Relaxed crystal structures

TiNbB4 (Pmmm), relaxed in r2SCAN:
{"group": "Pmmm", "cell": {"a": 3.067, "b": 5.317, "c": 3.268}, "sites": [["Nb", "1a", 0, 0, 0], ["Ti", "1f", 0.5, 0.5, 0], ["B", "2n", 0, 0.3371, 0.5], ["B", "2p", 0.5, 0.171, 0.5]]}
